Relaxed structures from a DFT study of As on N's site in AlN (P63mc)

They can include metastable forms and reference structures, such as a clean host or a free molecule. Learned potentials proposed many of the starting structures, and made any amorphous part.

A periodic cell (Al150AsN149, charge +2, net moment 2 μB), relaxed in DD-r2SCAN (23.6% exact exchange):
300
Lattice="15.468 0 0 -7.734 13.3956 0 0 0 14.8518" pbc="T T T"
Al -1.552 4.462 -0.001
Al 10.832 4.462 -0.001
Al -4.637 9.824 -0.001
Al -1.551 9.824 -0.001
Al 3.092 12.511 -0.001
Al 6.187 12.511 -0.001
Al 4.639 6.235 1.69
N 4.64 4.393 1.797
N 3.053 7.172 1.821
N 6.226 7.171 1.822
N 0.001 1.788 1.89
N 3.091 1.769 1.882
N 6.189 1.769 1.882
N 9.279 1.788 1.89
N 12.374 1.789 1.888
N -1.545 4.465 1.891
N 1.556 4.468 1.892
N 7.724 4.468 1.892
N 10.825 4.465 1.891
N -3.094 7.145 1.888
N -0.003 7.145 1.892
N 9.283 7.145 1.892
N -4.64 9.821 1.891
N -1.548 9.821 1.891
N 1.541 9.831 1.886
N 4.64 9.824 1.892
N 7.738 9.831 1.887
N -6.185 12.499 1.884
N -3.094 12.495 1.888
N -0.003 12.499 1.884
N 3.093 12.507 1.89
N 6.186 12.507 1.89
Al 1.539 0.883 2.467
Al 4.64 0.879 2.468
Al 7.74 0.883 2.467
Al 10.829 0.899 2.473
Al 13.919 0.899 2.473
Al 3.086 3.545 2.459
Al 6.194 3.545 2.459
Al -0.003 3.571 2.474
Al 9.282 3.57 2.474
Al 12.374 3.571 2.473
Al -1.554 6.248 2.467
Al 10.834 6.248 2.467
Al 1.536 6.251 2.458
Al 7.743 6.25 2.459
Al -3.094 8.93 2.471
Al -0.005 8.935 2.47
Al 9.284 8.935 2.47
Al 3.086 8.954 2.464
Al 6.193 8.954 2.464
Al -4.641 11.607 2.471
Al -1.547 11.607 2.471
Al 1.544 11.622 2.467
Al 4.64 11.623 2.475
Al 7.735 11.622 2.467
As 4.638 6.218 4.182
N 1.526 0.874 4.358
N 4.64 0.877 4.368
N 7.754 0.873 4.358
N 10.83 0.905 4.363
N 13.918 0.905 4.363
N 3.056 3.487 4.36
N 6.226 3.485 4.36
N 0.004 3.579 4.368
N 9.276 3.579 4.368
N 12.374 3.575 4.364
N -1.559 6.246 4.36
N 10.839 6.246 4.36
N 1.526 6.263 4.366
N 7.754 6.262 4.366
N -3.094 8.927 4.365
N 0 8.934 4.371
N 9.279 8.934 4.371
N 3.052 9.026 4.363
N 6.227 9.023 4.364
N -4.643 11.606 4.365
N -1.545 11.606 4.365
N 1.54 11.644 4.358
N 4.64 11.628 4.367
N 7.739 11.643 4.358
Al -0.005 1.787 4.948
Al 9.285 1.787 4.948
Al 12.374 1.792 4.95
Al -1.551 4.461 4.95
Al 10.831 4.461 4.95
Al 3.092 12.522 4.949
Al 6.187 12.522 4.949
Al 3.061 1.712 4.954
Al 6.219 1.711 4.954
Al 1.548 4.452 4.964
Al 7.732 4.451 4.964
Al -3.094 7.146 4.951
Al -0.057 7.152 4.954
Al 9.338 7.151 4.954
Al -4.632 9.826 4.951
Al -1.556 9.826 4.951
Al 1.503 9.9 4.956
Al 4.639 9.862 4.965
Al 7.776 9.9 4.956
Al -6.185 12.503 4.952
Al -3.094 12.485 4.951
Al -0.004 12.503 4.952
Al 4.642 4.089 5.055
Al 2.794 7.382 5.091
Al 6.488 7.381 5.092
N 0.002 1.788 6.839
N 3.092 1.779 6.845
N 6.188 1.779 6.845
N 9.278 1.788 6.839
N 12.374 1.79 6.84
N -1.546 4.468 6.839
N 10.826 4.468 6.839
N -3.094 7.145 6.839
N 0.003 7.144 6.842
N 9.277 7.144 6.842
N -4.641 9.821 6.84
N -1.548 9.821 6.84
N 1.546 9.829 6.847
N 7.733 9.828 6.846
N -6.186 12.501 6.842
N -3.094 12.497 6.84
N -0.003 12.501 6.842
N 3.091 12.507 6.84
N 6.189 12.507 6.84
N 4.64 4.432 6.88
N 1.554 4.468 6.853
N 7.726 4.468 6.853
N 3.074 7.168 6.891
N 6.205 7.167 6.891
N 4.64 9.829 6.856
Al 1.539 0.887 7.433
Al 4.64 0.88 7.432
Al 7.74 0.887 7.433
Al 10.828 0.899 7.426
Al 13.919 0.899 7.426
Al -0.008 3.568 7.427
Al 9.288 3.568 7.427
Al 12.374 3.573 7.426
Al -1.554 6.249 7.431
Al 4.639 6.246 7.437
Al 10.833 6.249 7.431
Al -3.094 8.93 7.429
Al -0.006 8.935 7.433
Al 9.285 8.935 7.433
Al -4.64 11.607 7.429
Al -1.548 11.607 7.429
Al 1.545 11.622 7.434
Al 4.64 11.63 7.43
Al 7.734 11.622 7.434
Al 3.071 3.55 7.468
Al 6.208 3.55 7.469
Al 1.522 6.238 7.47
Al 7.758 6.238 7.471
Al 3.093 8.972 7.481
Al 6.186 8.972 7.481
N 1.544 0.892 9.318
N 4.64 0.889 9.317
N 7.736 0.892 9.318
N 10.827 0.896 9.315
N 13.92 0.896 9.315
N -0.002 3.572 9.315
N 3.093 3.57 9.345
N 6.187 3.57 9.346
N 9.282 3.572 9.315
N 12.374 3.574 9.315
N -1.547 6.252 9.316
N 1.547 6.252 9.346
N 4.64 6.25 9.327
N 7.732 6.252 9.346
N 10.826 6.252 9.317
N -3.094 8.929 9.316
N -0.001 8.931 9.318
N 9.28 8.931 9.318
N -4.642 11.608 9.317
N -1.547 11.608 9.317
N 1.547 11.612 9.319
N 4.64 11.615 9.318
N 7.732 11.611 9.319
N 3.094 8.934 9.353
N 6.186 8.934 9.353
Al -0.003 1.785 9.903
Al 3.092 1.771 9.907
Al 6.187 1.771 9.907
Al 9.283 1.785 9.903
Al 12.374 1.788 9.901
Al -1.55 4.465 9.902
Al 1.535 4.458 9.913
Al 4.64 4.464 9.926
Al 7.745 4.458 9.913
Al 10.83 4.465 9.903
Al -3.094 7.145 9.903
Al 3.095 7.144 9.928
Al 6.185 7.144 9.929
Al -0.012 7.15 9.91
Al 9.291 7.15 9.91
Al -4.638 9.824 9.904
Al -1.551 9.824 9.904
Al 1.534 9.833 9.912
Al 4.64 9.843 9.92
Al 7.745 9.833 9.912
Al -6.186 12.502 9.903
Al -3.094 12.496 9.903
Al -0.002 12.502 9.903
Al 3.092 12.509 9.904
Al 6.187 12.509 9.904
N -0.001 1.786 11.791
N 3.093 1.774 11.79
N 6.187 1.774 11.79
N 9.281 1.786 11.791
N 12.374 1.787 11.791
N -1.548 4.466 11.792
N 1.537 4.461 11.793
N 4.64 4.471 11.835
N 7.742 4.461 11.794
N 10.828 4.466 11.792
N -3.094 7.145 11.791
N -0.008 7.148 11.793
N 3.1 7.141 11.838
N 6.179 7.14 11.838
N 9.287 7.148 11.793
N -4.64 9.823 11.792
N -1.549 9.823 11.792
N 1.538 9.828 11.795
N 4.64 9.835 11.799
N 7.741 9.828 11.795
N -6.187 12.501 11.791
N -3.094 12.498 11.791
N -0.002 12.501 11.791
N 3.092 12.505 11.793
N 6.187 12.505 11.793
Al 1.541 0.887 12.374
Al 4.64 0.883 12.375
Al 7.739 0.887 12.374
Al 10.829 0.896 12.376
Al 13.919 0.896 12.376
Al -0.011 3.566 12.379
Al 3.072 3.553 12.357
Al 6.207 3.553 12.357
Al 9.291 3.566 12.379
Al 12.374 3.571 12.376
Al -1.554 6.25 12.377
Al 1.523 6.242 12.362
Al 4.64 6.249 12.413
Al 7.757 6.242 12.362
Al 10.833 6.25 12.377
Al -3.094 8.93 12.376
Al -0.007 8.934 12.379
Al 9.287 8.934 12.379
Al 3.088 8.956 12.363
Al 6.191 8.956 12.363
Al -4.64 11.608 12.375
Al -1.548 11.608 12.375
Al 1.544 11.617 12.376
Al 4.64 11.625 12.381
Al 7.735 11.617 12.376
N 3.064 3.544 14.241
N 6.215 3.544 14.241
N 1.516 6.24 14.249
N 7.764 6.24 14.249
N 3.087 8.964 14.249
N 6.192 8.963 14.25
N 1.538 0.886 14.263
N 4.64 0.888 14.265
N 7.741 0.886 14.263
N 10.829 0.896 14.266
N 13.919 0.896 14.266
N -0.006 3.569 14.269
N 9.286 3.569 14.269
N 12.374 3.572 14.266
N -1.554 6.248 14.267
N 10.833 6.248 14.267
N -3.094 8.929 14.267
N -0.001 8.93 14.27
N 9.281 8.93 14.27
N -4.641 11.607 14.266
N -1.547 11.607 14.266
N 1.546 11.618 14.265
N 4.64 11.619 14.27
N 7.733 11.618 14.265
N 4.64 6.247 14.42
Al 3.083 1.758 14.844
Al 6.197 1.758 14.844
Al 12.374 1.788 14.85
Al 4.64 4.339 14.756
Al 1.534 4.455 14.845
Al 7.746 4.454 14.845
Al -3.094 7.145 14.849
Al -0.024 7.146 14.849
Al 9.303 7.146 14.849
Al 2.996 7.202 14.763
Al 6.283 7.201 14.763
Al 1.531 9.845 14.848
Al 4.64 9.843 14.847
Al 7.748 9.844 14.848
Al -6.186 12.5 14.847
Al -3.094 12.495 14.849
Al -0.002 12.5 14.847
Al -0.005 1.783 14.85
Al 9.284 1.783 14.85

A periodic cell (Al150AsN149, charge +1, net moment 1 μB), relaxed in DD-r2SCAN (23.6% exact exchange):
300
Lattice="15.468 0 0 -7.734 13.3956 0 0 0 14.8518" pbc="T T T"
Al -0.004 1.784 0
Al 9.284 1.784 0
Al 12.374 1.786 0
Al -1.551 4.463 0
Al 10.831 4.463 0
Al -4.638 9.825 -0.001
Al -1.551 9.825 -0.001
Al -3.094 12.499 -0.001
Al 3.093 12.507 0
Al 6.187 12.507 0
N 4.64 4.405 1.814
Al 4.64 6.251 1.818
N 3.041 7.174 1.814
N 6.238 7.174 1.814
N -0.001 1.787 1.891
N 3.091 1.775 1.884
N 6.189 1.775 1.884
N 9.28 1.787 1.891
N 12.374 1.786 1.89
N -1.547 4.465 1.891
N 1.552 4.469 1.893
N 7.727 4.469 1.893
N 10.827 4.465 1.891
N -3.094 7.148 1.884
N -0.012 7.148 1.884
N 9.291 7.148 1.884
N -4.638 9.825 1.889
N -1.55 9.825 1.889
N 1.537 9.831 1.884
N 4.64 9.817 1.893
N 7.742 9.831 1.884
N -6.185 12.501 1.884
N -3.094 12.499 1.889
N -0.003 12.501 1.884
N 3.093 12.503 1.891
N 6.186 12.503 1.891
Al 1.541 0.886 2.47
Al 4.64 0.885 2.472
Al 7.738 0.886 2.47
Al 10.829 0.894 2.475
Al 13.919 0.894 2.475
Al -0.003 3.571 2.478
Al 3.086 3.554 2.472
Al 6.194 3.554 2.472
Al 9.282 3.571 2.478
Al 12.374 3.57 2.475
Al -1.556 6.25 2.47
Al 1.526 6.254 2.472
Al 7.753 6.254 2.472
Al 10.836 6.25 2.47
Al -3.094 8.931 2.472
Al -0.007 8.934 2.472
Al 3.081 8.946 2.472
Al 6.199 8.946 2.472
Al 9.287 8.934 2.472
Al -4.641 11.609 2.472
Al -1.548 11.609 2.472
Al 1.543 11.618 2.47
Al 4.64 11.612 2.478
Al 7.737 11.618 2.47
As 4.64 6.251 4.293
N 1.526 0.871 4.36
N 4.64 0.878 4.371
N 7.753 0.871 4.36
N 10.831 0.895 4.365
N 13.917 0.895 4.365
N 3.049 3.48 4.365
N 6.231 3.48 4.365
N -0.004 3.571 4.369
N 9.283 3.571 4.369
N 12.374 3.568 4.365
N -1.577 6.245 4.36
N 10.856 6.245 4.36
N 1.444 6.259 4.365
N 7.835 6.259 4.365
N -3.094 8.931 4.366
N -0.013 8.938 4.371
N 9.293 8.938 4.371
N 3.035 9.015 4.365
N 6.244 9.015 4.365
N -4.641 11.61 4.366
N -1.548 11.61 4.366
N 1.537 11.638 4.36
N 4.64 11.613 4.369
N 7.743 11.638 4.36
Al -0.007 1.783 4.949
Al 9.286 1.783 4.949
Al -1.553 4.462 4.949
Al 10.833 4.462 4.949
Al 3.093 12.509 4.949
Al 6.186 12.509 4.949
Al 3.06 1.717 4.956
Al 6.219 1.717 4.956
Al 12.374 1.786 4.95
Al 4.64 4.123 5.042
Al 1.541 4.462 4.956
Al 7.738 4.462 4.956
Al -3.094 7.147 4.954
Al -0.076 7.151 4.957
Al 9.356 7.151 4.957
Al 2.796 7.316 5.042
Al 6.483 7.316 5.042
Al -4.63 9.83 4.953
Al -1.558 9.83 4.953
Al 4.64 9.829 4.957
Al 1.503 9.886 4.957
Al 7.777 9.886 4.957
Al -6.186 12.501 4.954
Al -3.094 12.49 4.953
Al -0.003 12.501 4.954
N 0 1.784 6.841
N 3.09 1.775 6.849
N 6.19 1.775 6.849
N 9.28 1.784 6.841
N 12.374 1.786 6.841
N -1.549 4.466 6.841
N 10.828 4.466 6.841
N -3.094 7.147 6.844
N -0.012 7.147 6.849
N 9.291 7.147 6.849
N -4.638 9.825 6.843
N -1.551 9.825 6.843
N 1.538 9.832 6.849
N 7.741 9.832 6.849
N -6.186 12.501 6.844
N -3.094 12.499 6.843
N -0.003 12.501 6.844
N 3.091 12.503 6.841
N 6.188 12.503 6.841
N 4.64 4.423 6.886
N 1.549 4.467 6.851
N 7.731 4.467 6.851
N 3.056 7.166 6.887
N 6.223 7.166 6.886
N 4.64 9.821 6.851
Al 1.539 0.887 7.434
Al 4.64 0.884 7.433
Al 7.74 0.887 7.434
Al 10.828 0.894 7.426
Al 13.919 0.894 7.426
Al -0.008 3.568 7.425
Al 9.287 3.568 7.425
Al 12.374 3.57 7.426
Al -1.556 6.248 7.434
Al 10.836 6.248 7.434
Al 4.64 6.251 7.41
Al -3.094 8.932 7.43
Al -0.009 8.935 7.433
Al 9.288 8.935 7.433
Al -4.64 11.609 7.43
Al -1.549 11.609 7.43
Al 1.544 11.619 7.434
Al 4.64 11.617 7.425
Al 7.735 11.619 7.434
Al 3.072 3.553 7.461
Al 6.208 3.553 7.461
Al 1.519 6.243 7.461
Al 7.76 6.243 7.461
Al 3.087 8.958 7.461
Al 6.192 8.958 7.461
N 1.543 0.892 9.32
N 4.64 0.89 9.32
N 7.736 0.892 9.32
N 10.828 0.894 9.316
N 13.92 0.894 9.316
N -0.004 3.57 9.315
N 3.09 3.569 9.342
N 6.19 3.569 9.342
N 9.283 3.57 9.315
N 12.374 3.571 9.316
N -1.55 6.25 9.32
N 10.829 6.25 9.32
N 1.542 6.25 9.342
N 4.64 6.251 9.312
N 7.738 6.25 9.342
N -3.094 8.93 9.319
N -0.003 8.932 9.32
N 3.092 8.935 9.342
N 6.188 8.935 9.342
N 9.282 8.932 9.32
N -4.641 11.61 9.319
N -1.547 11.61 9.319
N 1.546 11.613 9.32
N 4.64 11.613 9.315
N 7.733 11.613 9.32
Al -0.004 1.785 9.903
Al 3.092 1.775 9.907
Al 6.188 1.775 9.907
Al 9.283 1.785 9.903
Al 12.374 1.786 9.901
Al -1.55 4.463 9.903
Al 1.535 4.459 9.91
Al 4.64 4.467 9.913
Al 7.745 4.459 9.91
Al 10.83 4.463 9.903
Al -3.094 7.145 9.904
Al -0.011 7.149 9.907
Al 3.095 7.143 9.913
Al 6.185 7.143 9.913
Al 9.291 7.149 9.907
Al -4.638 9.825 9.904
Al -1.55 9.825 9.904
Al 1.537 9.83 9.907
Al 4.64 9.837 9.91
Al 7.742 9.83 9.907
Al -6.187 12.502 9.904
Al -3.094 12.499 9.904
Al -0.002 12.502 9.904
Al 3.093 12.506 9.903
Al 6.186 12.506 9.903
N -0.002 1.785 11.792
N 3.093 1.777 11.791
N 6.187 1.777 11.791
N 9.281 1.785 11.792
N 12.374 1.786 11.792
N -1.549 4.464 11.792
N 1.537 4.46 11.792
N 4.64 4.472 11.821
N 7.742 4.46 11.792
N 10.828 4.464 11.792
N -3.094 7.146 11.792
N -0.008 7.148 11.791
N 3.099 7.141 11.822
N 6.181 7.141 11.821
N 9.288 7.148 11.791
N -4.639 9.825 11.792
N -1.549 9.825 11.792
N 1.539 9.828 11.791
N 4.64 9.834 11.792
N 7.741 9.828 11.791
N -6.187 12.502 11.792
N -3.094 12.5 11.792
N -0.002 12.502 11.792
N 3.093 12.504 11.792
N 6.186 12.504 11.792
Al 1.542 0.889 12.376
Al 4.64 0.887 12.376
Al 7.737 0.889 12.376
Al 10.828 0.894 12.377
Al 13.919 0.894 12.377
Al -0.009 3.568 12.38
Al 3.077 3.559 12.359
Al 6.202 3.559 12.359
Al 9.288 3.568 12.38
Al 12.374 3.571 12.377
Al -1.553 6.25 12.376
Al 1.527 6.244 12.359
Al 7.752 6.244 12.359
Al 10.832 6.25 12.376
Al 4.64 6.251 12.407
Al -3.094 8.931 12.376
Al -0.006 8.934 12.376
Al 9.286 8.934 12.376
Al 3.089 8.95 12.359
Al 6.19 8.95 12.359
Al -4.64 11.609 12.376
Al -1.548 11.609 12.376
Al 1.545 11.615 12.376
Al 4.64 11.619 12.38
Al 7.734 11.615 12.376
N 3.071 3.553 14.244
N 6.209 3.553 14.244
N 1.518 6.242 14.244
N 7.761 6.242 14.244
N 3.087 8.96 14.244
N 6.192 8.96 14.244
N 1.54 0.889 14.265
N 4.64 0.891 14.265
N 7.739 0.889 14.265
N 10.828 0.894 14.267
N 13.919 0.894 14.267
N -0.005 3.57 14.27
N 9.285 3.57 14.27
N 12.374 3.571 14.267
N -1.554 6.248 14.265
N 10.833 6.248 14.265
N -3.094 8.931 14.266
N -0.003 8.932 14.265
N 9.282 8.932 14.265
N -4.641 11.609 14.266
N -1.548 11.609 14.266
N 1.546 11.617 14.265
N 4.64 11.615 14.27
N 7.734 11.617 14.265
N 4.64 6.251 14.389
Al 3.085 1.768 14.847
Al 6.194 1.768 14.847
Al 4.64 4.37 14.774
Al 1.537 4.46 14.848
Al 7.743 4.46 14.847
Al -3.094 7.146 14.848
Al -0.02 7.147 14.847
Al 9.3 7.147 14.847
Al 3.011 7.192 14.775
Al 6.269 7.192 14.775
Al 1.534 9.839 14.847
Al 4.64 9.834 14.848
Al 7.745 9.839 14.847
Al -6.187 12.502 14.848
Al -0.002 12.502 14.848

A periodic cell (Al150AsN149), relaxed in DD-r2SCAN (23.6% exact exchange):
300
Lattice="15.468 0 0 -7.734 13.3956 0 0 0 14.8518" pbc="T T T"
Al -0.003 1.786 0.002
Al 9.281 1.786 0.002
Al 12.373 1.786 0.002
Al -1.549 4.465 0.002
Al 10.827 4.465 0.002
Al -3.095 7.145 -0.001
Al -4.641 9.824 0
Al -1.549 9.824 0
Al -6.188 12.502 -0.001
Al -3.095 12.502 0
Al -0.002 12.502 -0.001
Al 3.092 12.504 0.002
Al 6.186 12.504 0.002
N 4.639 4.401 1.778
N 3.037 7.176 1.778
N 6.241 7.176 1.778
N -0.002 1.788 1.893
N 3.09 1.776 1.884
N 6.188 1.776 1.884
N 9.28 1.788 1.893
N 12.373 1.786 1.891
N -1.547 4.464 1.893
N 1.554 4.47 1.891
N 7.724 4.47 1.891
N 10.825 4.464 1.893
N -3.095 7.147 1.886
N -0.011 7.147 1.884
N 9.289 7.147 1.884
N -4.639 9.825 1.89
N -1.551 9.825 1.89
N 1.538 9.831 1.884
N 4.639 9.814 1.891
N 7.74 9.831 1.884
N -6.186 12.502 1.886
N -3.095 12.5 1.89
N -0.003 12.502 1.886
N 3.094 12.502 1.893
N 6.185 12.502 1.893
Al 4.639 6.251 2.058
Al 1.543 0.889 2.47
Al 4.639 0.89 2.471
Al 7.735 0.889 2.47
Al 10.827 0.894 2.476
Al 13.919 0.894 2.476
Al 0.004 3.575 2.478
Al 3.102 3.566 2.468
Al 6.176 3.566 2.468
Al 9.274 3.575 2.478
Al 12.373 3.571 2.476
Al -1.553 6.252 2.47
Al 1.545 6.263 2.468
Al 7.734 6.263 2.468
Al 10.831 6.252 2.47
Al -3.095 8.93 2.473
Al -0.004 8.932 2.471
Al 3.082 8.926 2.468
Al 6.196 8.926 2.468
Al 9.282 8.932 2.471
Al -4.642 11.61 2.473
Al -1.548 11.61 2.473
Al 1.543 11.613 2.47
Al 4.639 11.604 2.478
Al 7.735 11.613 2.47
As 4.639 6.252 4.318
N 1.527 0.871 4.361
N 4.639 0.876 4.37
N 7.751 0.871 4.361
N 10.83 0.895 4.366
N 13.916 0.895 4.366
N 3.056 3.483 4.367
N 6.222 3.483 4.367
N -0.001 3.572 4.37
N 9.279 3.572 4.37
N 12.373 3.568 4.366
N -1.576 6.247 4.361
N 10.854 6.247 4.361
N 1.45 6.265 4.367
N 7.829 6.265 4.367
N -3.095 8.931 4.366
N -0.016 8.939 4.37
N 9.294 8.939 4.37
N 3.033 9.007 4.367
N 6.245 9.007 4.367
N -4.641 11.609 4.366
N -1.549 11.609 4.366
N 1.536 11.636 4.361
N 4.639 11.61 4.37
N 7.742 11.636 4.361
Al -0.005 1.785 4.948
Al 9.283 1.785 4.948
Al 12.373 1.786 4.95
Al -1.551 4.463 4.948
Al 10.829 4.463 4.948
Al 3.093 12.506 4.948
Al 6.185 12.506 4.948
Al 3.064 1.726 4.955
Al 6.214 1.725 4.955
Al 1.551 4.469 4.953
Al 7.727 4.469 4.953
Al -3.095 7.147 4.953
Al -0.068 7.151 4.955
Al 9.346 7.151 4.955
Al -4.632 9.829 4.953
Al -1.558 9.829 4.953
Al 4.639 9.817 4.953
Al 1.507 9.878 4.955
Al 7.771 9.878 4.955
Al -6.187 12.502 4.953
Al -3.095 12.492 4.953
Al -0.003 12.502 4.953
Al 4.639 4.162 5.068
Al 2.83 7.296 5.068
Al 6.448 7.296 5.068
N -0.002 1.784 6.841
N 3.086 1.769 6.849
N 6.192 1.769 6.849
N 9.28 1.784 6.841
N 12.373 1.786 6.842
N -1.55 4.466 6.841
N 10.828 4.466 6.841
N -3.095 7.148 6.844
N -0.019 7.148 6.849
N 9.297 7.148 6.849
N -4.637 9.826 6.844
N -1.552 9.826 6.844
N 1.534 9.837 6.849
N 7.744 9.837 6.849
N -6.186 12.501 6.844
N -3.095 12.498 6.844
N -0.004 12.501 6.844
N 3.09 12.504 6.841
N 6.188 12.504 6.841
N 4.639 4.395 6.924
N 1.548 4.467 6.852
N 7.73 4.467 6.852
N 3.031 7.18 6.924
N 6.247 7.18 6.924
N 4.639 9.821 6.852
Al 1.538 0.886 7.433
Al 4.639 0.885 7.432
Al 7.74 0.886 7.433
Al 10.827 0.894 7.426
Al 13.918 0.894 7.426
Al -0.006 3.57 7.422
Al 9.284 3.57 7.423
Al 12.373 3.571 7.426
Al -1.558 6.249 7.433
Al 10.836 6.249 7.433
Al 4.639 6.251 7.365
Al -3.095 8.931 7.43
Al -0.008 8.935 7.431
Al 9.286 8.935 7.431
Al -4.641 11.609 7.43
Al -1.549 11.609 7.43
Al 1.543 11.619 7.433
Al 4.639 11.615 7.423
Al 7.735 11.619 7.433
Al 3.07 3.548 7.466
Al 6.208 3.548 7.466
Al 1.513 6.245 7.466
Al 7.765 6.245 7.466
Al 3.082 8.962 7.466
Al 6.196 8.962 7.466
N 1.541 0.89 9.32
N 4.639 0.889 9.32
N 7.737 0.89 9.32
N 10.827 0.894 9.317
N 13.919 0.894 9.317
N -0.008 3.568 9.314
N 3.08 3.562 9.344
N 6.198 3.562 9.344
N 9.286 3.568 9.314
N 12.373 3.571 9.317
N -1.553 6.249 9.32
N 1.531 6.246 9.344
N 7.748 6.246 9.344
N 10.831 6.249 9.321
N 4.639 6.251 9.291
N -3.095 8.93 9.32
N -0.005 8.933 9.32
N 3.09 8.946 9.344
N 6.188 8.946 9.344
N 9.283 8.933 9.32
N -4.642 11.61 9.32
N -1.548 11.61 9.32
N 1.545 11.615 9.32
N 4.639 11.618 9.314
N 7.733 11.615 9.32
Al -0.005 1.785 9.903
Al 3.09 1.774 9.908
Al 6.188 1.774 9.908
Al 9.283 1.785 9.903
Al 12.373 1.786 9.902
Al -1.551 4.463 9.903
Al 1.532 4.458 9.91
Al 4.639 4.468 9.887
Al 7.746 4.458 9.91
Al 10.829 4.463 9.903
Al -3.095 7.145 9.906
Al -0.013 7.149 9.908
Al 3.094 7.143 9.887
Al 6.184 7.143 9.887
Al 9.291 7.148 9.908
Al -4.639 9.825 9.905
Al -1.551 9.825 9.905
Al 1.536 9.832 9.908
Al 4.639 9.839 9.909
Al 7.742 9.832 9.908
Al -6.188 12.502 9.906
Al -3.095 12.5 9.905
Al -0.002 12.503 9.906
Al 3.093 12.506 9.903
Al 6.185 12.506 9.903
N -0.003 1.785 11.793
N 3.092 1.774 11.791
N 6.187 1.774 11.791
N 9.281 1.785 11.793
N 12.373 1.786 11.793
N -1.55 4.464 11.793
N 1.534 4.459 11.788
N 4.639 4.465 11.789
N 7.744 4.459 11.788
N 10.828 4.464 11.793
N -3.095 7.145 11.794
N -0.012 7.15 11.791
N 3.092 7.145 11.789
N 6.186 7.145 11.789
N 9.29 7.15 11.791
N -4.639 9.825 11.793
N -1.551 9.825 11.793
N 1.536 9.83 11.791
N 4.639 9.836 11.788
N 7.742 9.83 11.791
N -6.188 12.502 11.794
N -3.095 12.5 11.793
N -0.002 12.502 11.794
N 3.092 12.505 11.793
N 6.186 12.505 11.793
Al 1.543 0.891 12.379
Al 4.639 0.888 12.378
Al 7.735 0.891 12.379
Al 10.827 0.894 12.379
Al 13.919 0.894 12.379
Al -0.007 3.569 12.382
Al 3.082 3.564 12.352
Al 6.196 3.564 12.352
Al 9.285 3.569 12.382
Al 12.373 3.571 12.379
Al 1.533 6.247 12.352
Al 7.745 6.247 12.352
Al -1.552 6.25 12.379
Al 4.639 6.251 12.368
Al 10.83 6.25 12.379
Al -3.095 8.931 12.378
Al -0.005 8.933 12.378
Al 3.09 8.944 12.352
Al 6.188 8.944 12.352
Al 9.284 8.933 12.378
Al -4.641 11.609 12.378
Al -1.549 11.609 12.378
Al 1.545 11.613 12.378
Al 4.639 11.616 12.382
Al 7.733 11.613 12.378
N 3.073 3.557 14.232
N 6.205 3.557 14.232
N 1.523 6.242 14.232
N 7.755 6.242 14.232
N 3.089 8.955 14.232
N 6.189 8.955 14.232
N 1.541 0.89 14.267
N 4.639 0.891 14.265
N 7.737 0.89 14.267
N 10.827 0.894 14.269
N 13.919 0.894 14.269
N -0.005 3.57 14.271
N 9.283 3.57 14.271
N 12.373 3.571 14.269
N -1.553 6.249 14.267
N 10.831 6.249 14.267
N 4.639 6.251 14.282
N -3.095 8.931 14.267
N -0.003 8.932 14.265
N 9.281 8.932 14.265
N -4.641 11.609 14.267
N -1.549 11.609 14.267
N 1.545 11.615 14.267
N 4.639 11.614 14.271
N 7.733 11.615 14.267
Al 3.088 1.78 14.846
Al 6.19 1.78 14.846
Al 4.639 4.413 14.77
Al 1.545 4.465 14.844
Al 7.733 4.465 14.844
Al -0.008 7.144 14.846
Al 9.286 7.144 14.846
Al 3.047 7.171 14.77
Al 6.231 7.171 14.77
Al 1.542 9.83 14.846
Al 4.639 9.824 14.844
Al 7.736 9.83 14.846
